Relaxed crystal structures

Ni6CuAl (Fm-3m), relaxed in r2SCAN:
{"group": "Fm-3m", "cell": {"a": 7.025}, "sites": [["Al", "4a", 0, 0, 0], ["Cu", "4b", 0.5, 0.5, 0.5], ["Ni", "24d", 0, 0.25, 0.25]]}
